Relaxed crystal structures

RhPt (P2/m), relaxed in PBEsol:
{"group": "P2/m", "cell": {"a": 4.698, "b": 2.715, "c": 6.908, "beta": 103.17}, "sites": [["Rh", "1a", 0, 0, 0], ["Pt", "1e", 0.5, 0.5, 0], ["Rh", "2m", 0.7769, 0, 0.3312], ["Pt", "2n", 0.2736, 0.5, 0.332]]}
